Relaxed point defects in PAsIn2 (Pna21)

Each is one defect in a periodic cell, named by the atoms that it adds and removes. Nearby atoms may have rearranged, and its site needn't be the most stable one. Unless it was free, the lattice is the bulk crystal's, which may come from another functional.

One P vacancy (As12In24P11, charge +3), relaxed in r2SCAN:
47
Lattice="-7.3389 0 6.9623 0 -8.4778 6.9623 7.3389 8.4778 6.9623" pbc="T T T"
In 0.596 1.038 3.184
P -0.612 -1.121 3.539
In -0.912 -4.901 5.944
In -3.777 1.086 5.987
In -0.564 -1.065 6.127
In 3.031 1.097 6.147
In 3.072 5.234 6.05
In -0.644 3.184 6.16
P 0.583 1.07 6.928
P 4.262 3.178 6.943
As 0.682 -3.207 7.035
As -3.066 -1.15 7.013
In -3.117 -5.253 9.504
In 0.579 1.033 9.497
In 4.219 3.222 9.484
In -6.647 -3.111 9.599
In 4.294 -1.094 9.557
In -3.061 3.27 9.578
In 0.666 5.32 9.575
In 4.331 7.368 9.611
In 0.687 -3.106 9.681
In -2.977 -1.124 9.653
As -4.281 -7.43 10.418
P -4.249 -3.185 10.422
P -0.569 -1.044 10.447
As -4.197 1.058 10.448
As 3.054 1.056 10.394
As -0.589 3.179 10.447
As 6.716 3.21 10.377
P 3.083 5.302 10.398
As -0.667 -5.229 10.46
P 3.099 -3.161 10.462
In -0.854 7.01 12.82
In 3.049 5.242 12.923
In -4.231 -3.212 12.953
In -0.589 -1.004 13.006
In 2.965 1.096 13.002
In -0.668 3.074 13.076
As 0.618 -3.153 13.916
As -3.062 -1.07 13.898
As 4.228 -1.026 13.949
P 4.196 3.155 13.917
As 0.637 5.243 13.932
P -3.077 -5.246 13.975
P 0.595 1.051 13.958
In 0.566 1.02 16.513
P -0.606 -1.086 17.331

One P vacancy (As12In24P11, charge -3), relaxed in r2SCAN:
47
Lattice="-7.3389 0 6.9623 0 -8.4778 6.9623 7.3389 8.4778 6.9623" pbc="T T T"
In 0.678 0.765 2.039
P -0.578 -1.076 3.529
In -0.362 -5.919 6.01
In -0.626 3.051 6.02
In 3.044 5.275 6.042
In -0.677 -1.108 6.076
In 3.03 1.1 6.119
As 0.524 -3.4 6.879
As -3.193 -0.874 6.933
P 0.596 0.987 6.974
P 4.239 3.206 6.967
In -3.042 -5.298 9.511
In 0.655 -3.251 9.524
In 0.601 0.998 9.538
In -3.057 3.213 9.529
In 4.253 3.254 9.537
In -6.676 -3.125 9.588
In -3.012 -1.062 9.573
In 4.405 -1.088 9.65
In 0.65 5.39 9.652
In 4.315 7.419 9.675
As -0.502 -5.501 10.315
P -4.218 -3.18 10.434
P 3.087 -3.172 10.432
P -0.56 -1.138 10.399
As 6.743 3.168 10.355
As -4.306 1.063 10.458
As 3.078 1.059 10.464
As -0.583 3.178 10.472
P 3.082 5.307 10.491
As -4.3 -7.387 10.573
In -4.281 -3.221 13.03
In -0.581 -1.049 12.972
In 3.008 1.139 13.135
In -0.643 3.258 13.138
In 3.125 5.28 13.091
In -4.833 -7.051 13.34
In 6.734 -0.457 13.303
P -3.013 -5.265 13.92
As 0.575 -3.223 13.939
P 0.552 1.085 13.875
P 4.393 3.155 13.886
As 0.597 5.492 13.894
As 4.19 -1.061 13.979
As -3.048 -1.049 13.953
In 0.622 0.999 16.444
P -0.553 -1.024 17.543

One P vacancy (As12In24P11, charge +1), relaxed in r2SCAN:
47
Lattice="-7.3389 0 6.9623 0 -8.4778 6.9623 7.3389 8.4778 6.9623" pbc="T T T"
In 0.596 1.031 3.096
P -0.616 -1.128 3.493
In -0.467 -5.568 6.117
In -0.686 -1.047 6.077
In 3.125 5.263 6.051
In 3.027 1.103 6.154
In -0.73 3.112 6.166
As -3.196 -0.98 6.938
P 0.574 1.034 6.933
As 0.564 -3.256 6.959
P 4.284 3.186 6.957
In -3.127 -5.289 9.517
In 0.579 1.032 9.506
In 4.265 3.221 9.522
In -3.099 3.28 9.492
In -6.644 -3.171 9.591
In 0.694 -3.109 9.593
In -3.008 -1.141 9.56
In 4.345 -1.069 9.611
In 0.681 5.365 9.606
In 4.292 7.397 9.614
P -4.242 -3.186 10.446
P -0.59 -1.064 10.402
As 3.053 1.066 10.419
As -0.618 3.205 10.39
As 6.747 3.157 10.431
P 3.105 5.29 10.435
As -4.324 -7.427 10.472
As -0.655 -5.23 10.469
P 3.098 -3.149 10.453
As -4.19 1.056 10.454
In -4.279 -3.195 13.016
In -0.575 -1.024 12.969
In -0.658 3.171 13.027
In 3.202 5.211 12.998
In -0.481 7.512 12.983
In -4.758 -7.332 13.126
In 3.032 1.107 13.057
P 0.595 1.086 13.842
P -3.208 -5.341 13.904
As 0.623 -3.179 13.917
As -3.039 -1.055 13.925
As 4.357 -1.018 13.93
P 4.398 3.101 13.915
As 0.707 5.3 13.896
In 0.597 1.04 16.387
P -0.559 -1.027 17.382

One P vacancy (As12In24P11, charge -1), relaxed in r2SCAN:
47
Lattice="-7.3389 0 6.9623 0 -8.4778 6.9623 7.3389 8.4778 6.9623" pbc="T T T"
In 0.93 1.008 2.275
P -0.5 -0.951 3.396
In -0.775 -5.841 6.029
In -0.529 -1.129 5.98
In -0.656 3.007 6.039
In 3.056 5.273 6.044
In 3.056 1.097 6.175
In -4.635 1.066 6.615
As 0.499 -3.475 6.896
As -3.009 -1.054 6.966
P 0.617 0.975 6.972
P 4.256 3.217 6.968
In 0.662 -3.215 9.547
In -6.672 -3.075 9.527
In 0.623 1.008 9.543
In -2.996 3.256 9.529
In 4.269 3.259 9.528
In -3.123 -5.341 9.602
In -2.925 -1.13 9.611
In 4.334 -1.102 9.59
In 0.714 5.382 9.613
In 4.324 7.478 9.704
As -0.543 -5.444 10.331
P -4.24 -3.182 10.433
P 3.092 -3.185 10.436
P -0.507 -1.117 10.439
As -0.529 3.208 10.448
As 6.747 3.226 10.378
As -4.093 1.059 10.528
As 3.095 1.066 10.453
P 3.132 5.329 10.475
As -4.39 -7.422 10.72
In -4.332 -3.291 13.006
In -0.611 -1.045 13.006
In 2.915 1.094 13.107
In -0.653 3.315 13.095
In 3.069 5.279 13.057
As 0.558 5.61 13.833
P -3.082 -5.336 13.923
As 0.571 -3.232 13.917
As -3.097 -1.115 13.917
P 0.488 1.125 13.878
As 4.206 -1.026 13.992
P 4.173 3.139 13.971
In 0.592 1.048 16.436
P -0.587 -1.036 17.364
In -0.706 -0.443 19.908

One P vacancy (As12In24P11, charge +2, atomic moments summing to 0.4 μB), relaxed in r2SCAN:
47
Lattice="-7.3389 0 6.9623 0 -8.4778 6.9623 7.3389 8.4778 6.9623" pbc="T T T"
In 0.59 1.027 3.081
P -0.615 -1.127 3.509
In -0.732 -5.257 6.035
In -4.121 1.095 6.045
In -0.604 -1.063 6.092
In 3.021 1.1 6.144
In 3.101 5.253 6.051
In -0.66 3.143 6.158
P 0.581 1.046 6.94
As 0.619 -3.237 6.998
As -3.092 -1.102 6.988
P 4.263 3.181 6.951
In -3.122 -5.259 9.517
In 0.581 1.03 9.507
In 4.233 3.219 9.504
In -3.072 3.272 9.544
In -6.646 -3.139 9.588
In 0.688 -3.115 9.636
In -2.987 -1.132 9.623
In 4.315 -1.084 9.59
In 0.667 5.346 9.596
In 4.313 7.376 9.609
As -4.312 -7.43 10.412
P -4.251 -3.183 10.445
P -0.576 -1.058 10.432
As -4.2 1.056 10.442
As 3.052 1.06 10.418
As -0.6 3.191 10.424
As 6.727 3.183 10.393
P 3.089 5.296 10.418
As -0.659 -5.239 10.46
P 3.096 -3.159 10.457
In -0.649 7.35 12.935
In -4.262 -3.203 12.994
In -0.59 -1.018 12.993
In 2.977 1.094 13.041
In 3.109 5.223 12.958
In -0.672 3.138 13.055
P -3.106 -5.273 13.945
As 0.623 -3.164 13.92
As -3.06 -1.061 13.916
As 4.278 -1.024 13.94
P 0.573 1.073 13.895
P 4.253 3.132 13.924
As 0.658 5.293 13.908
In 0.557 1.022 16.441
P -0.589 -1.056 17.366

One P vacancy (As12In24P11, charge -2, atomic moments summing to 0.6 μB), relaxed in r2SCAN:
47
Lattice="-7.3389 0 6.9623 0 -8.4778 6.9623 7.3389 8.4778 6.9623" pbc="T T T"
In 0.781 0.866 2.144
P -0.549 -1.03 3.481
In -0.605 -5.88 6.016
In -0.6 -1.146 6.044
In -0.637 3.02 6.039
In 3.06 5.28 6.045
In 3.047 1.1 6.14
As 0.526 -3.468 6.9
As -3.097 -0.955 6.952
P 0.614 0.97 6.973
P 4.251 3.214 6.967
In 0.614 0.998 9.539
In -3.029 3.234 9.532
In 4.263 3.263 9.532
In -3.078 -5.309 9.556
In 0.659 -3.244 9.551
In -6.673 -3.095 9.557
In -2.971 -1.086 9.594
In 4.372 -1.089 9.621
In 0.681 5.385 9.633
In 4.32 7.449 9.689
As -0.525 -5.479 10.334
P -4.229 -3.174 10.435
P 3.095 -3.174 10.438
P -0.535 -1.132 10.416
As 6.748 3.201 10.36
As -4.217 1.066 10.486
As 3.089 1.068 10.458
As -0.555 3.19 10.457
P 3.104 5.321 10.483
As -4.341 -7.4 10.627
In -4.297 -3.263 13.017
In -0.595 -1.048 12.987
In 6.698 -0.435 13.113
In 2.957 1.121 13.12
In -0.646 3.293 13.111
In 3.097 5.292 13.073
In -4.751 -7.244 13.443
P -3.043 -5.301 13.925
As 0.581 -3.226 13.93
As -3.071 -1.083 13.935
P 0.518 1.107 13.874
P 4.276 3.157 13.928
As 0.576 5.563 13.864
As 4.206 -1.031 13.986
In 0.607 1.025 16.436
P -0.566 -1.026 17.459

One P vacancy (As12In24P11, charge -4, atomic moments summing to 0.5 μB), relaxed in r2SCAN:
47
Lattice="-7.3389 0 6.9623 0 -8.4778 6.9623 7.3389 8.4778 6.9623" pbc="T T T"
In 0.608 0.856 1.999
P -0.572 -1.06 3.512
In -0.667 3.089 6.046
In -0.373 -5.895 6.129
In -0.648 -1.101 6.069
In 3.012 1.096 6.104
In 3.069 5.291 6.056
As 0.553 -3.342 6.898
As -3.157 -0.908 6.938
P 0.58 1.018 6.97
P 4.236 3.188 6.968
In -3.044 -5.285 9.494
In 0.653 -3.212 9.538
In 0.593 1.021 9.535
In -3.078 3.201 9.527
In 4.275 3.253 9.544
In -6.694 -3.132 9.593
In -3.026 -1.066 9.579
In 4.406 -1.099 9.629
In 0.645 5.393 9.646
In 4.329 7.416 9.636
As -0.524 -5.434 10.358
P -4.233 -3.185 10.44
P 3.086 -3.171 10.441
P -0.572 -1.106 10.41
As -4.347 1.057 10.442
As 6.75 3.165 10.412
As -4.274 -7.392 10.543
As 3.077 1.053 10.452
As -0.599 3.188 10.48
P 3.081 5.31 10.478
In -4.268 -3.253 13.033
In -0.579 -1.051 12.981
In 3.034 1.119 13.133
In 3.089 5.283 13.089
In -0.637 3.209 13.161
In -4.891 -7.177 13.311
P -3.056 -5.329 13.922
As 0.586 -3.22 13.943
As -3.052 -1.059 13.932
As 4.285 -1.06 13.933
P 0.579 1.052 13.882
P 4.35 3.18 13.874
As 0.563 5.44 13.903
In 0.632 1.006 16.457
P -0.554 -1.028 17.517
In -0.437 -0.456 20.225

One As vacancy (As11In24P12, charge +3), relaxed in r2SCAN:
47
Lattice="-7.3389 0 6.9623 0 -8.4778 6.9623 7.3389 8.4778 6.9623" pbc="T T T"
In 0.623 1.037 2.538
P -0.596 -1.033 3.426
In -0.917 -5.789 5.926
In -0.836 -0.601 5.872
In -4.335 1.079 6.04
In 2.995 1.125 6.064
In 3.137 5.248 6.077
In -0.647 3.134 6.181
As -3.101 -1.105 6.959
P 0.615 1.066 7.013
P 4.25 3.148 6.952
In -3.091 -5.269 9.508
In 4.219 3.226 9.497
In -6.669 -3.111 9.632
In -3.009 -1.086 9.589
In 0.604 1.058 9.584
In -3.06 3.207 9.554
In 0.657 5.359 9.567
In 4.31 7.368 9.554
In 4.349 -1.066 9.673
In 0.669 -3.122 10.25
As -4.268 -7.431 10.396
P -4.233 -3.177 10.413
As -4.27 1.048 10.418
As -0.597 3.212 10.447
As 6.72 3.198 10.385
P 3.077 5.304 10.392
As -0.635 -5.343 10.466
P 3.154 -3.182 10.459
P -0.624 -1.001 10.474
As 3.069 1.067 10.46
In -3.745 -3.221 12.87
In 3.053 5.225 12.925
In -0.568 7.388 13
In -0.625 -0.963 13.055
In 2.956 1.062 13.088
In -0.677 3.147 13.083
P -6.715 -7.456 13.912
As 0.613 -3.154 13.871
As 4.295 -1.047 13.901
P 0.564 1.089 13.936
P 4.208 3.168 13.922
P -3.101 -5.366 13.952
As -3.116 -1.007 13.989
As 0.628 5.268 13.959
In 0.59 1.016 16.483
P -0.564 -1.063 17.404

One As vacancy (As11In24P12, charge -3), relaxed in r2SCAN:
47
Lattice="-7.3389 0 6.9623 0 -8.4778 6.9623 7.3389 8.4778 6.9623" pbc="T T T"
In 0.562 1.028 2.561
P -0.573 -1.102 3.399
In -0.198 -1.584 5.953
In -0.788 3.044 6.129
In 3.105 5.259 6.053
In -4.309 1.101 6.206
In 2.982 1.11 6.152
In -0.61 -4.724 6.506
As -2.871 -1.083 6.911
P 0.512 0.875 6.883
P 4.269 3.182 6.993
In 0.792 -3.35 9.061
In 0.575 0.911 9.448
In -6.671 -3.181 9.527
In -3.107 3.254 9.505
In -3.12 -5.221 9.592
In -2.98 -1.153 9.578
In 4.352 -1.101 9.609
In 4.339 3.235 9.578
In 0.669 5.329 9.608
In 4.331 7.405 9.621
P -0.491 -1.262 10.303
As -4.258 1.043 10.439
As 3.053 1.065 10.435
As -0.596 3.115 10.387
As -4.295 -7.424 10.49
As -0.608 -5.279 10.473
P 3.081 -3.163 10.471
P -4.302 -3.146 10.545
P 3.093 5.303 10.454
As 6.764 3.214 10.617
In -0.546 -1.111 12.889
In -0.665 3.103 13.039
In 3.091 5.294 13.05
In -0.577 7.591 13.047
In 2.971 1.135 13.091
In -4.762 -2.91 13.233
As 0.57 5.319 13.848
P -6.76 -7.235 13.916
P -3.248 -5.137 13.902
As 0.603 -3.273 13.925
As -2.998 -1.019 13.916
As 4.259 -1.02 13.933
P 0.545 1.018 13.92
P 4.175 3.185 13.975
In 0.559 1.076 16.514
P -0.564 -1.062 17.427

One As vacancy (As11In24P12, charge +1), relaxed in r2SCAN:
47
Lattice="-7.3389 0 6.9623 0 -8.4778 6.9623 7.3389 8.4778 6.9623" pbc="T T T"
In 0.623 0.981 2.586
P -0.557 -1.092 3.504
In -0.693 -5.567 6.014
In -0.241 -1.306 6.083
In -4.193 1.051 6.116
In 2.977 1.156 6.149
In -0.806 3.136 6.149
In 3.121 5.272 6.078
As -2.831 -1.126 6.949
P 0.526 1.026 6.943
P 4.284 3.191 6.966
In -3.132 -5.23 9.548
In -6.653 -3.085 9.494
In 0.601 1.054 9.5
In -3.121 3.211 9.472
In 4.25 3.248 9.529
In -3.041 -1.122 9.593
In 4.318 -1.037 9.56
In 0.656 5.361 9.576
In 4.365 7.377 9.606
In 0.659 -3.122 10.156
As -4.255 -7.439 10.436
As -0.646 -5.343 10.439
As 3.059 1.084 10.448
As -0.634 3.197 10.384
As 6.759 3.224 10.392
P 3.08 5.322 10.415
P -4.301 -3.163 10.471
P 3.148 -3.157 10.457
P -0.623 -1.001 10.469
As -4.26 1.059 10.455
In -0.656 3.13 13.026
In 3.144 5.293 12.976
In -0.574 7.45 12.953
In -4.756 -3.074 13.054
In -0.644 -1.017 13.053
In 3.022 1.102 13.084
As 0.645 5.289 13.837
P -6.639 -7.468 13.924
P -3.282 -5.178 13.883
As 0.596 -3.208 13.882
As -3.163 -1.061 13.899
As 4.314 -1.032 13.924
P 0.59 1.078 13.912
P 4.301 3.197 13.934
In 0.612 1.033 16.479
P -0.594 -1.042 17.356

One As vacancy (As11In24P12, charge -1), relaxed in r2SCAN:
47
Lattice="-7.3389 0 6.9623 0 -8.4778 6.9623 7.3389 8.4778 6.9623" pbc="T T T"
In 0.56 1.081 2.523
P -0.572 -1.052 3.434
In -0.683 -1.558 5.998
In -0.734 -4.748 6.083
In 2.934 1.052 6.126
In -0.631 3.009 6.052
In 3.13 5.26 6.071
In -4.365 1.133 6.175
P 0.528 -7.101 6.905
P 0.488 0.771 6.889
As -3.14 -1.079 7.023
P 4.22 3.133 6.959
In 0.999 -3.155 9.222
In -6.675 -3.126 9.545
In 0.575 0.936 9.463
In -3.005 3.197 9.546
In 4.26 3.224 9.522
In -3.111 -5.165 9.625
In 4.424 -1.057 9.599
In 0.694 5.333 9.619
In 4.348 7.401 9.606
In -3.046 -1.18 9.694
P -0.512 -1.233 10.309
As -0.538 -5.166 10.354
As 3.06 1.048 10.431
As -4.279 1.052 10.438
As -0.531 3.128 10.438
As 6.737 3.194 10.409
As -4.236 -7.406 10.479
P 3.251 -3.165 10.497
P 3.112 5.311 10.452
P -4.37 -3.176 10.713
In -0.544 -1.159 12.899
In 2.982 5.272 13.029
In 2.996 1.144 13.083
In -0.691 3.102 13.083
In -4.557 -3.213 13.479
P -3.057 -5.298 13.938
As 0.64 -3.29 13.932
As -3.031 -1.059 13.909
As 4.272 -1.006 13.928
P 0.557 1.009 13.899
As 0.502 5.361 13.872
P 4.189 3.24 13.989
In 0.64 1.043 16.477
P -0.507 -1.041 17.415
In -0.588 -0.822 19.981

One As vacancy (As11In24P12, charge -2, atomic moments summing to 0.6 μB), relaxed in r2SCAN:
47
Lattice="-7.3389 0 6.9623 0 -8.4778 6.9623 7.3389 8.4778 6.9623" pbc="T T T"
In 0.576 0.96 2.593
P -0.588 -1.14 3.433
In -0.067 -1.318 5.986
In 3.052 5.263 6.005
In -4.239 1.052 6.17
In 3.003 1.174 6.168
In -0.847 3.146 6.152
In -0.416 -5.002 6.576
As -2.751 -1.109 6.912
P 0.534 1.056 6.932
P 4.288 3.234 6.988
In 0.595 -3.361 9.165
In -6.691 -3.201 9.515
In 0.567 0.951 9.495
In -3.156 3.263 9.485
In -3.121 -5.268 9.576
In -2.971 -1.106 9.573
In 4.293 -1.102 9.606
In 4.334 3.251 9.582
In 0.649 5.331 9.617
In 4.316 7.382 9.611
P 2.984 -3.167 10.402
P -4.287 -3.148 10.427
P -0.527 -1.206 10.36
As 3.048 1.084 10.445
As -0.647 3.139 10.385
As -4.318 -7.449 10.469
As -0.651 -5.365 10.502
As -4.264 1.053 10.458
P 3.073 5.3 10.46
As 6.76 3.214 10.656
In -0.573 -1.059 12.939
In -4.754 -2.886 13.003
In -0.652 3.112 13.033
In 3.172 5.284 13.047
In -0.587 7.489 13.019
In 3.024 1.144 13.1
As 0.641 5.28 13.841
P -6.675 -7.439 13.948
P -3.338 -5.122 13.878
As 0.577 -3.227 13.936
As 4.26 -1.05 13.919
As -3.064 -1.013 13.916
P 0.576 1.048 13.929
P 4.304 3.18 13.967
In 0.525 1.072 16.528
P -0.615 -1.072 17.406

One As vacancy (As11In24P12, charge -4, atomic moments summing to 0.5 μB), relaxed in r2SCAN:
47
Lattice="-7.3389 0 6.9623 0 -8.4778 6.9623 7.3389 8.4778 6.9623" pbc="T T T"
In 0.543 1.028 2.572
P -0.562 -1.096 3.462
In 3.085 5.246 6.036
In -0.203 -1.574 6.076
In -0.757 3.035 6.125
In -4.345 1.106 6.212
In 3.001 1.066 6.16
In -0.446 -4.726 6.465
As -2.91 -1.051 6.892
P 0.548 0.926 6.91
P 4.265 3.167 6.979
In 0.722 -3.24 9.011
In -3.091 -5.22 9.544
In -6.658 -3.158 9.54
In 0.573 0.945 9.468
In -3.122 3.254 9.515
In -2.978 -1.128 9.555
In 4.334 -1.116 9.593
In 4.343 3.23 9.564
In 0.668 5.349 9.601
In 4.355 7.412 9.636
P -0.52 -1.188 10.36
As -4.271 1.043 10.446
As 3.057 1.063 10.443
As -0.606 3.147 10.401
P 3.096 5.304 10.447
As -4.291 -7.41 10.482
As -0.594 -5.254 10.462
P 3.043 -3.162 10.455
P -4.268 -3.149 10.493
As 6.768 3.222 10.599
In -0.607 -1.074 12.93
In 2.991 1.145 13.102
In -0.661 3.107 13.05
In 3.119 5.281 13.052
In -0.581 7.552 13.053
In -4.846 -3.097 13.172
P -6.796 -7.283 13.928
P -3.199 -5.18 13.912
As 0.588 -3.247 13.92
As -3.071 -1.123 13.904
As 4.253 -1.039 13.938
P 0.55 1.025 13.928
P 4.263 3.18 13.926
As 0.594 5.299 13.854
In 0.558 1.087 16.513
P -0.577 -1.05 17.423

One In vacancy (As12In23P12, charge -3), relaxed in r2SCAN:
47
Lattice="-7.3389 0 6.9623 0 -8.4778 6.9623 7.3389 8.4778 6.9623" pbc="T T T"
In 0.493 1.135 2.629
P -0.571 -1.068 3.485
In 3.086 5.236 5.907
In -0.691 3.092 5.976
In -0.504 -1.154 6.083
In 2.991 1.06 6.118
In -0.581 -5.221 6.161
In -4.327 1.097 6.165
As -3.034 -1.057 6.988
P 0.557 1.042 6.955
P 4.243 3.166 6.954
As 0.612 -3.186 7.307
In 0.505 0.919 9.545
In 4.248 3.207 9.524
In -2.957 -5.25 9.587
In -6.644 -3.124 9.599
In 4.303 -1.201 9.627
In -3.138 3.326 9.571
In 0.658 5.341 9.555
In 4.341 7.393 9.616
In -2.908 -1.065 9.678
As -0.465 -5.037 10.341
P -0.476 -1.261 10.345
P -4.233 -3.174 10.446
P 2.891 -3.156 10.359
As 3.048 1.026 10.418
As -4.305 1.07 10.423
As -0.602 3.173 10.411
As 6.738 3.189 10.446
P 3.086 5.3 10.446
As -4.276 -7.408 10.458
In -0.602 -1.044 12.863
In -4.4 -3.239 13.039
In 3.11 5.254 13.033
In -0.584 7.477 13.004
In 3.023 1.109 13.065
In -0.672 3.108 13.054
P -6.768 -7.403 13.942
P -3.083 -5.291 13.935
As 0.607 -3.213 13.88
As -3.051 -1.092 13.92
As 4.266 -1.078 13.921
P 0.583 1.034 13.901
P 4.278 3.164 13.939
As 0.602 5.28 13.908
In 0.593 1.03 16.472
P -0.571 -1.058 17.395

One In vacancy (As12In23P12, charge -2, atomic moments summing to 0.5 μB), relaxed in r2SCAN:
47
Lattice="-7.3389 0 6.9623 0 -8.4778 6.9623 7.3389 8.4778 6.9623" pbc="T T T"
In 0.499 1.115 2.614
P -0.57 -1.074 3.477
In 3.098 5.253 5.92
In -0.697 3.087 5.962
In -0.494 -1.169 6.066
In 3.01 1.075 6.111
In -0.584 -5.216 6.172
In -4.338 1.1 6.155
P 0.569 1.035 6.923
As -3.033 -1.063 6.952
P 4.243 3.174 6.951
As 0.613 -3.182 7.329
In 0.581 0.973 9.494
In 4.26 3.222 9.521
In -3.161 3.316 9.534
In -2.94 -5.282 9.586
In -6.654 -3.14 9.589
In 4.316 -1.194 9.618
In -2.993 -1.127 9.608
In 0.661 5.329 9.576
In 4.337 7.386 9.617
As -0.44 -5.023 10.337
P 2.892 -3.141 10.367
P -0.572 -1.094 10.43
As 3.075 1.036 10.421
As -4.289 1.066 10.418
As -0.641 3.161 10.41
P 3.085 5.295 10.45
As -4.274 -7.418 10.458
P -4.241 -3.213 10.452
As 6.736 3.184 10.459
In -4.407 -3.232 13.04
In -0.569 -1.072 12.98
In 3.103 5.239 13.031
In -0.588 7.475 13.005
In 3.031 1.114 13.073
In -0.674 3.106 13.059
P -6.771 -7.406 13.941
P -3.089 -5.289 13.918
As 0.62 -3.251 13.901
As -3.058 -1.09 13.911
As 4.268 -1.069 13.924
P 0.592 1.045 13.909
P 4.282 3.164 13.946
As 0.6 5.277 13.903
In 0.595 1.029 16.483
P -0.571 -1.067 17.396

One interstitial P atom (As12In24P13, charge +1), loosely relaxed in r2SCAN:
49
Lattice="-7.3389 0 6.9623 0 -8.4778 6.9623 7.3389 8.4778 6.9623" pbc="T T T"
In 0.565 0.984 2.578
P -0.562 -1.106 3.507
In 3.099 5.353 6.018
In -0.718 -5.422 6.116
In -0.671 -1.162 6.073
In 3.005 1.224 6.111
As -3.142 -0.974 6.93
P 4.268 3.266 6.902
As 0.507 -3.29 6.99
P 0.862 0.511 7.338
P -0.83 1.711 7.983
In -6.679 -3.162 9.535
In -3.201 3.33 9.463
In 4.329 3.329 9.467
In -3.092 -5.174 9.581
In 0.633 -3.217 9.625
In 4.374 -1.068 9.574
In -2.999 -0.963 9.558
In 0.73 5.33 9.578
In 4.357 7.433 9.639
In 0.914 0.603 9.929
As -0.557 3.051 10.131
As -4.288 -7.372 10.422
P -4.267 -3.06 10.39
P 3.068 -3.074 10.442
As -4.302 1.144 10.441
As 6.762 3.168 10.435
P 3.126 5.336 10.435
As -0.625 -5.359 10.526
P -0.652 -1.223 10.563
As 3.321 1.136 10.578
In -4.441 -3.036 12.933
In -0.669 3.063 12.976
In 3.07 5.286 13
In -0.603 7.433 12.97
In -4.406 -7.281 13.052
In -0.914 -5.008 13.106
In -0.653 -1.034 13.099
In 3.05 1.148 13.208
As 0.564 5.238 13.826
P -6.802 -7.463 13.936
P -3.358 -5.099 13.866
As 0.65 -3.124 13.932
As -3.129 -0.98 13.922
P 0.581 1.052 13.886
As 4.299 -1.02 13.966
P 4.241 3.245 13.983
In 0.583 1.013 16.461
P -0.554 -1.108 17.371

One interstitial P atom (As12In24P13, charge +3), loosely relaxed in r2SCAN:
49
Lattice="-7.3389 0 6.9623 0 -8.4778 6.9623 7.3389 8.4778 6.9623" pbc="T T T"
In 0.589 1.017 2.595
P -0.559 -1.084 3.45
In -0.442 -1.227 5.955
In -0.523 3.336 6.008
In -0.695 -5.379 6.084
In 3.123 1.078 6.091
In 3.093 5.293 6.094
As 0.668 -3.324 7.028
As -2.972 -0.936 6.983
P 4.222 3.182 6.987
P 0.366 1.046 7.052
P -1.839 1.082 7.692
In -3.075 -5.262 9.521
In 4.274 3.244 9.544
In -6.674 -3.166 9.599
In 4.354 7.388 9.62
In 0.68 -3.1 9.656
In -3.004 -1.122 9.682
In 4.352 -1.081 9.678
In 0.658 1.043 9.666
In -3.097 3.293 9.664
In 0.654 5.375 9.662
As -4.284 -7.419 10.386
As -0.598 -5.286 10.396
P -4.247 -3.207 10.429
As -4.29 1.057 10.442
As 6.74 3.179 10.437
P 3.097 5.326 10.42
P 3.074 -3.123 10.501
P -0.58 -1.054 10.457
As 3.124 1.081 10.486
As -0.594 3.209 10.469
In -4.266 -3.183 12.945
In 2.964 5.11 12.924
In -4.542 -7.371 12.961
In -0.609 -0.972 13.009
In -0.627 7.463 13.007
In 2.986 1.105 13.119
In -0.678 3.137 13.1
P 0.566 1.084 13.927
P 4.26 3.198 13.934
As 0.573 5.318 13.936
P -6.83 -7.427 13.971
P -2.961 -5.514 14.015
As 0.631 -3.086 13.989
As -3.078 -1.102 13.993
As 4.274 -1.029 13.961
In 0.561 1.024 16.472
P -0.575 -1.044 17.428

One interstitial P atom (As12In24P13, charge -1), loosely relaxed in r2SCAN:
49
Lattice="-7.3389 0 6.9623 0 -8.4778 6.9623 7.3389 8.4778 6.9623" pbc="T T T"
In 0.578 1.077 2.578
P -0.582 -1.031 3.443
In -0.979 -0.954 5.936
In 3.078 5.268 5.983
In -4.418 1.15 6.146
In 3.126 1.201 6.13
In -0.721 -5.308 6.177
As 0.392 -3.056 6.905
As -3.387 -1.142 6.972
P 4.294 3.257 6.981
P -0.78 1.189 7.247
P 1.219 0.29 7.408
In -3.053 3.244 9.417
In 0.674 -3.015 9.527
In 4.318 3.274 9.542
In -3.1 -5.162 9.601
In -6.649 -3.11 9.617
In 4.376 -1.057 9.609
In -2.959 -0.984 9.573
In 0.692 5.322 9.615
In 4.323 7.392 9.622
In 0.846 0.98 9.796
As -0.584 -5.201 10.384
P 3.112 -3.14 10.392
As -4.271 1.134 10.443
As -0.574 3.15 10.408
As -4.255 -7.386 10.462
P -4.244 -3.055 10.464
P -0.568 -1.035 10.533
As 6.774 3.218 10.488
P 3.1 5.302 10.472
As 3.296 1.11 10.658
In -0.896 -5.164 12.973
In -4.467 -3.014 13.013
In -0.676 3.104 13.038
In 2.904 5.157 13.024
In -0.618 7.457 13.013
In -0.545 -1.091 13.078
In 3.035 1.111 13.26
P -3.342 -5.124 13.846
P -6.848 -7.398 13.94
As 0.64 -3.254 13.936
As -2.996 -1.028 13.941
As 0.48 5.253 13.948
As 4.252 -1.085 13.958
P 0.575 1.052 13.95
P 4.205 3.213 14.014
In 0.6 1.052 16.515
P -0.53 -1.074 17.413
